Crystal record: Fr2ZnTe2 (Ibam)

The starting structure is a guess, made by putting other elements into another crystal's structure, with its cell estimated from like compounds, by learned potentials and a fit to DFT's volumes.

Structure relaxed by r2SCAN in our DFT code. Also run on that structure: the hybrid HSE06 (VASP). Relaxed separately: PBEsol (our DFT code) and r2SCAN+SOC (our DFT code).

Computing times, on virtual CPUs of a shared Intel Xeon server
Method | k-points | One run
r2SCAN (our DFT code) | 5×5×5 | 2.9 min on 2 CPUs
PBEsol (our DFT code) | 5×5×5 | 3.1 min on 1 CPU
TASK (VASP) | 5×5×5 | not given
r2SCAN+SOC (our DFT code) | 5×5×5 | 2.4 min on 6 CPUs
HSE06 (VASP) | 3×3×3 | not given
DD-PBE0 (VASP) | 3×3×3 | not given
One run is the wall time to compute the 10-atom cell from scratch, at fixed geometry with those k-points, plus any analysis of its bands, orbitals and charges, which differs between methods. One run of DD-PBE0 (VASP) leaves out the run for its permittivity.

The crystal is orthorhombic (Ibam). Its primitive cell in fractional coordinates:
a, b, c = 9.48, 9.48, 9.48 Å; α, β, γ = 129.99°, 69.4°, 135.17°
Zn 0.75 0.75 0
Zn 0.25 0.25 0
Te 0.5952 0.6726 0.2678
Te 0.4048 0.3274 0.7322
Te 0.9048 0.1726 0.0774
Te 0.0952 0.8274 0.9226
Fr 0.8554 0.6759 0.5312
Fr 0.1446 0.3241 0.4688
Fr 0.6446 0.1759 0.8205
Fr 0.3554 0.8241 0.1795

Property | Method and value
Band gap (eV) | r2SCAN gives 2.21, HSE06 gives 2.48, PBEsol gives 1.72, r2SCAN+SOC gives 2.03
Formation energy (eV/atom) | r2SCAN gives −1.033, PBEsol gives −0.825, r2SCAN+SOC gives −1.031
Volume per atom (Å³) | r2SCAN gives 45.16, PBEsol gives 42.80, r2SCAN+SOC gives 45.02
Mean static permittivity | r2SCAN gives 8.3, PBEsol gives 9.1
Bulk modulus (GPa) | PBEsol gives 16
Harmonic-mean electron mass (m_e) | r2SCAN gives 0.205, PBEsol gives 0.177

In r2SCAN the gap is indirect; the valence edge is mainly Te p; the conduction edge is mainly Fr s and Te s. TASK in the program VASP disagrees on the band gap, giving 3.46 eV.

At 0 K, r2SCAN finds no imaginary vibration at the zone centre.